Relaxed structures from a DFT study of B on Si's site next to interstitial Co in Si (Fd-3m)

They can include metastable forms, forms that only their symmetry keeps from distorting, and reference structures, such as a clean host or a free molecule. Many lattices were held, and may come from another functional. Learned potentials proposed many of the starting structures, and made any amorphous part.

A supercell with the defect (1 B, 1 Co and 215 Si atoms, net moment 2 μB), relaxed in HSE06:
217
Lattice="16.3327 0 0 0 0 16.3327 0 -16.3327 0" pbc="T T T"
Si 0.702 -15.657 0.706
Si 6.112 -15.666 0.703
Si 11.563 -15.653 0.69
Si 3.379 -12.918 0.669
Si 8.847 -12.931 0.681
Si 14.293 -12.933 0.683
Si 0.678 -10.205 0.68
Si 6.124 -10.214 0.69
Si 11.568 -10.209 0.683
Si 3.403 -7.484 0.683
Si 8.845 -7.484 0.683
Si 14.29 -7.487 0.68
Si 0.678 -4.767 0.681
Si 11.572 -4.766 0.68
Si 6.121 -4.742 0.705
Si 3.393 -2.051 0.687
Si 8.858 -2.066 0.669
Si 14.293 -2.041 0.683
Si 10.188 -14.297 2.048
Si 15.656 -14.294 2.044
Si 2.034 -11.565 2.048
Si 7.48 -11.59 2.048
Si 12.927 -11.575 2.043
Si 10.203 -8.851 2.043
Si 4.763 -8.847 2.045
Si 15.65 -8.847 2.044
Si 2.042 -6.124 2.043
Si 7.483 -6.121 2.044
Si 12.931 -6.127 2.044
Si 10.212 -3.41 2.048
Si 15.653 -3.403 2.043
Si 12.93 -0.681 2.045
Si 4.679 -14.308 2.058
Si 4.76 -3.37 2.074
Si 7.47 -0.765 2.058
Si 2.075 -0.684 2.074
Si 8.825 -15.666 3.416
Si 14.294 -15.655 3.406
Si 0.702 -12.955 3.407
Si 6.112 -12.953 3.416
Si 11.563 -12.94 3.404
Si 3.405 -10.211 3.406
Si 8.838 -10.214 3.404
Si 14.295 -10.216 3.404
Si 0.682 -7.485 3.403
Si 6.122 -7.483 3.405
Si 11.561 -7.482 3.404
Si 3.398 -4.756 3.401
Si 14.292 -4.762 3.403
Si 8.822 -4.742 3.407
Si 0.688 -2.047 3.401
Si 11.566 -2.04 3.406
Si 3.475 -15.786 3.537
Co 6.036 -15.742 3.491
Si 5.991 -1.969 3.538
B 4.782 -0.663 4.746
Si 2.075 -14.324 4.767
Si 7.469 -14.308 4.848
Si 12.93 -14.295 4.764
Si 4.753 -11.582 4.774
Si 10.208 -11.569 4.76
Si 15.665 -11.582 4.762
Si 2.044 -8.846 4.765
Si 7.482 -8.847 4.764
Si 12.937 -8.84 4.764
Si 4.764 -6.115 4.763
Si 10.195 -6.112 4.763
Si 15.677 -6.1 4.765
Si 7.454 -3.37 4.767
Si 12.931 -3.4 4.766
Si 2.107 -3.338 4.768
Si 10.196 -0.691 4.774
Si 15.663 -0.68 4.763
Si 3.576 -1.868 5.952
Si 5.99 -15.788 6.053
Si 0.688 -15.651 6.13
Si 11.566 -15.656 6.123
Si 3.393 -12.938 6.134
Si 8.858 -12.919 6.148
Si 14.293 -12.933 6.124
Si 0.682 -10.209 6.125
Si 6.122 -10.211 6.123
Si 11.572 -10.205 6.125
Si 3.405 -7.48 6.122
Si 8.845 -7.485 6.124
Si 14.306 -7.471 6.121
Si 6.126 -4.757 6.129
Si 11.569 -4.763 6.125
Si 0.722 -4.723 6.114
Si 8.84 -2.052 6.134
Si 14.297 -2.039 6.122
Si 4.76 -3.339 7.421
Si 2.106 -0.685 7.422
Si 4.76 -14.324 7.453
Si 10.211 -14.298 7.493
Si 15.653 -14.293 7.486
Si 2.038 -11.569 7.49
Si 7.479 -11.565 7.493
Si 12.933 -11.568 7.484
Si 4.762 -8.846 7.484
Si 10.208 -8.845 7.485
Si 15.656 -8.842 7.484
Si 2.048 -6.111 7.479
Si 7.485 -6.125 7.486
Si 12.935 -6.121 7.484
Si 10.208 -3.407 7.49
Si 15.667 -3.396 7.479
Si 7.454 -0.685 7.453
Si 12.931 -0.683 7.483
Si 3.398 -15.651 8.839
Si 8.822 -15.657 8.825
Si 14.292 -15.653 8.845
Si 6.121 -12.955 8.825
Si 0.678 -12.931 8.85
Si 11.572 -12.93 8.849
Si 3.403 -10.209 8.846
Si 8.847 -10.205 8.849
Si 14.293 -10.205 8.846
Si 0.687 -7.477 8.841
Si 6.124 -7.485 8.845
Si 11.572 -7.484 8.845
Si 8.846 -4.767 8.85
Si 14.299 -4.758 8.841
Si 3.413 -4.723 8.806
Si 0.721 -2.031 8.806
Si 6.126 -2.047 8.84
Si 11.569 -2.042 8.846
Si 2.042 -14.293 10.207
Si 7.483 -14.294 10.204
Si 12.931 -14.293 10.21
Si 4.765 -11.582 10.195
Si 10.208 -11.569 10.209
Si 15.652 -11.568 10.209
Si 2.044 -8.843 10.205
Si 7.484 -8.847 10.21
Si 12.931 -8.846 10.208
Si 4.763 -6.1 10.183
Si 10.21 -6.126 10.209
Si 15.655 -6.122 10.205
Si 2.048 -3.396 10.194
Si 7.485 -3.403 10.207
Si 12.935 -3.401 10.204
Si 4.764 -0.68 10.198
Si 10.195 -0.68 10.195
Si 15.676 -0.682 10.184
Si 0.682 -15.653 11.568
Si 6.122 -15.655 11.566
Si 11.561 -15.654 11.565
Si 3.403 -12.933 11.567
Si 8.845 -12.933 11.567
Si 14.29 -12.93 11.57
Si 0.682 -10.205 11.567
Si 6.123 -10.216 11.565
Si 11.569 -10.208 11.57
Si 3.406 -7.471 11.554
Si 8.847 -7.487 11.57
Si 14.293 -7.484 11.567
Si 0.687 -4.758 11.56
Si 6.124 -4.762 11.568
Si 11.572 -4.762 11.567
Si 3.405 -2.039 11.563
Si 8.845 -2.041 11.567
Si 14.306 -2.038 11.554
Si 4.763 -14.295 12.93
Si 10.203 -14.293 12.933
Si 15.651 -14.293 12.93
Si 2.043 -11.569 12.928
Si 7.484 -11.575 12.933
Si 12.929 -11.57 12.931
Si 4.764 -8.839 12.923
Si 10.207 -8.848 12.931
Si 15.653 -8.846 12.929
Si 2.044 -6.121 12.926
Si 7.484 -6.127 12.93
Si 12.931 -6.125 12.929
Si 4.762 -3.401 12.929
Si 10.208 -3.402 12.928
Si 15.656 -3.401 12.925
Si 2.044 -0.682 12.929
Si 7.482 -0.682 12.93
Si 12.937 -0.68 12.923
Si 3.405 -15.656 14.294
Si 8.838 -15.654 14.297
Si 14.295 -15.654 14.299
Si 0.679 -12.93 14.288
Si 6.124 -12.939 14.297
Si 11.568 -12.933 14.292
Si 3.402 -10.205 14.288
Si 8.845 -10.209 14.292
Si 14.291 -10.208 14.291
Si 0.682 -7.484 14.288
Si 6.123 -7.482 14.299
Si 11.569 -7.487 14.291
Si 3.403 -4.763 14.292
Si 8.847 -4.766 14.288
Si 14.293 -4.763 14.288
Si 0.682 -2.042 14.292
Si 6.122 -2.04 14.294
Si 11.572 -2.042 14.288
Si 2.034 -14.297 15.648
Si 7.479 -3.41 15.648
Si 7.48 -14.297 15.673
Si 12.927 -14.293 15.658
Si 4.767 -11.569 15.652
Si 10.208 -11.57 15.652
Si 15.651 -11.569 15.652
Si 7.484 -8.85 15.658
Si 2.043 -8.844 15.652
Si 12.929 -8.848 15.653
Si 4.765 -6.112 15.666
Si 10.208 -6.126 15.652
Si 15.652 -6.126 15.651
Si 2.038 -3.407 15.652
Si 12.933 -3.401 15.651
Si 4.753 -0.691 15.665
Si 10.208 -0.677 15.652
Si 15.665 -0.679 15.665
